Relaxed structures: Fd-3m Si(111) on P-3m1 Pr2O3(0001)

1 cell of Si(111) on 1 of Pr2O3(0001), with [01-1] along [11-20]; the film is strained by +1.1% and +1.1% in the plane and −0.4% along its normal. The learned potential PET-MAD placed the film on the substrate, for up to three pairs of terminations. DFT then relaxed up to 6 Å on each side of the interface, with the rest of the substrate held and the rest of the film rigid, and the same atoms of each slab alone.

The interface (HO9Pr6Si16), relaxed in r2SCAN+rVV10:
32
Lattice="3.8818 0 0 -1.9409 3.3617 0 0 0 56" pbc="T T F"
O -0.001 2.239 6.71
Pr 1.939 1.116 7.366
O 0.003 0.006 8.92
Pr -0.002 2.24 10.434
O 1.943 1.121 11.117
O 0 2.241 12.908
Pr 1.941 1.121 13.557
O 0 0 15.045
Pr 0 2.241 16.532
O 1.941 1.121 17.181
O 0 2.242 18.955
Pr 1.944 1.119 19.607
O 3.876 0.005 21.198
Pr 0 2.243 22.556
O 1.951 1.117 23.503
Si 1.938 1.122 25.207
Si -0.005 2.243 25.869
Si -0.01 2.248 28.228
Si 3.869 0.009 28.976
Si 3.864 0.012 31.332
Si 1.923 1.132 32.1
Si 1.923 1.132 34.455
Si -0.018 2.253 35.223
Si -0.018 2.253 37.577
Si 3.864 0.012 38.346
Si 3.864 0.012 40.7
Si 1.923 1.132 41.468
Si 1.925 1.139 43.818
Si -0.016 2.26 44.583
Si -0.017 2.264 46.934
Si 3.864 0.023 47.672
H 3.864 0.027 49.168

The strained slab of Fd-3m Si(111) alone (HSi16), relaxed in r2SCAN+rVV10:
17
Lattice="3.8818 0 0 -1.9409 3.3617 0 0 0 38.4" pbc="T T F"
Si 1.939 1.12 7.25
Si -0.004 2.242 7.835
Si -0.013 2.246 10.216
Si 3.868 0.005 10.974
Si 3.871 0.002 13.339
Si 1.93 1.122 14.107
Si 1.93 1.122 16.461
Si -0.011 2.243 17.23
Si -0.011 2.243 19.584
Si 3.871 0.002 20.352
Si 3.871 0.002 22.707
Si 1.93 1.122 23.475
Si 1.931 1.128 25.824
Si -0.01 2.249 26.59
Si -0.011 2.254 28.941
Si 3.871 0.013 29.679
H 3.871 0.017 31.174
